Relaxed surfaces of RhPt3Sb4 (P2/m)

Miller indices refer to the conventional cell with roughly a = 5.5 Å, b = 4.1 Å, c = 7.1 Å, beta = 90.1°. A slab's termination, or an adsorbate's site, needn't be the most stable one. Unless it was free, the lattice is the bulk crystal's, which may come from another functional.

A (001) slab (6 Pt, 2 Rh and 8 Sb atoms), relaxed in r2SCAN with the first 6 atoms held:
16
Lattice="4.1252 0 0 0 5.5317 0 0 0 27.4507" pbc="T T F"
Pt 2.063 2.756 11.904
Pt 2.063 5.522 11.904
Sb 0 4.152 13.13
Sb 2.063 1.328 14.321
Pt 0 2.747 15.48
Rh 0 5.513 15.48
Sb 2.063 1.386 7.302
Rh 0 0.062 8.501
Pt 0 2.798 8.451
Sb 2.063 4.197 9.41
Sb 0 1.37 10.722
Sb 2.063 4.18 16.593
Sb 0 1.327 17.895
Pt 2.063 2.748 18.906
Pt 2.063 5.496 18.974
Sb 0 4.099 20.156

A (011) slab (9 Pt, 3 Rh and 12 Sb atoms), relaxed in r2SCAN:
24
Lattice="5.5317 0 0 -0.0189 8.2556 0 0 0 23.9018" pbc="T T F"
Sb 4.118 0.034 7.35
Sb 4.09 4.078 7.36
Pt 2.71 2.036 8.543
Rh 5.443 2.065 8.547
Pt 2.723 6.206 8.542
Pt 5.466 6.177 8.476
Sb 1.287 0.009 9.517
Sb 1.315 4.106 9.47
Sb 4.172 2.034 10.815
Sb 4.146 6.221 10.839
Rh 0 0 11.951
Pt 2.766 0 11.951
Pt -0.009 4.128 11.951
Pt 2.756 4.128 11.951
Sb 1.367 2.035 13.063
Sb 1.341 6.222 13.087
Sb 4.198 4.15 14.431
Sb 4.226 8.247 14.385
Pt 2.79 2.05 15.359
Pt 0.047 2.079 15.426
Rh 0.07 6.191 15.355
Pt 2.802 6.219 15.359
Sb 1.423 4.178 16.542
Sb 1.395 8.221 16.551

A (010) slab (9 Pt, 3 Rh and 12 Sb atoms), relaxed in r2SCAN with the first 8 atoms held:
24
Lattice="5.5317 0 0 -0.0189 7.151 0 0 0 24.6529" pbc="T T F"
Sb 4.185 1.159 11.295
Pt -0.009 3.576 11.295
Pt 2.756 3.576 11.295
Sb 1.328 5.992 11.295
Rh 0 0 13.358
Pt 2.766 0 13.358
Sb 1.361 2.35 13.358
Sb 4.152 4.801 13.358
Sb 4.147 1.265 7.144
Sb 1.366 5.886 7.144
Pt -0.009 3.576 7.463
Pt 2.756 3.576 7.492
Rh 0 0 9.179
Pt 2.766 0 9.211
Sb 1.352 2.287 9.275
Sb 4.161 4.864 9.275
Sb 4.208 1.224 15.364
Sb 1.305 5.927 15.364
Pt -0.009 3.576 15.514
Pt 2.756 3.576 15.473
Rh 0 0 17.142
Pt 2.766 0 17.145
Sb 1.381 2.251 17.556
Sb 4.132 4.9 17.556

A (013) slab (15 Pt, 5 Rh and 20 Sb atoms), relaxed in r2SCAN:
40
Lattice="5.5317 0 0 -0.0189 14.293 0 0 0 22.6538" pbc="T T F"
Sb 3.829 12.919 7.04
Sb 1.44 1.292 7.104
Sb 4.203 5.862 7.177
Sb 1.055 8.501 7.165
Pt 0.075 3.587 7.532
Pt 2.84 3.558 7.595
Pt 2.671 10.589 7.573
Rh 5.452 10.881 7.6
Pt 5.416 14.133 8.845
Pt 2.702 7.233 9.01
Pt 2.686 0.082 9.314
Sb 4.307 2.248 9.334
Sb 1.427 4.882 9.347
Rh 5.483 7.072 9.347
Sb 4.228 9.421 9.282
Sb 1.389 11.988 9.329
Rh 0 3.572 11.327
Pt 2.766 3.572 11.327
Sb 4.132 5.927 11.278
Sb 1.372 8.275 11.317
Pt -0.009 10.718 11.327
Pt 2.756 10.718 11.327
Sb 4.141 13.161 11.337
Sb 1.4 1.216 11.375
Rh 0.048 0.071 13.307
Sb 4.105 2.262 13.306
Sb 1.225 4.895 13.32
Pt 2.846 7.061 13.34
Sb 4.124 9.448 13.325
Sb 1.285 12.015 13.372
Pt 2.811 14.203 13.644
Pt 0.097 7.303 13.809
Pt 2.691 3.585 15.059
Pt 5.456 3.557 15.122
Rh 0.061 10.556 15.054
Pt 2.841 10.848 15.081
Sb 1.329 1.281 15.477
Sb 4.091 5.851 15.55
Sb 4.458 12.935 15.489
Sb 1.684 8.517 15.614
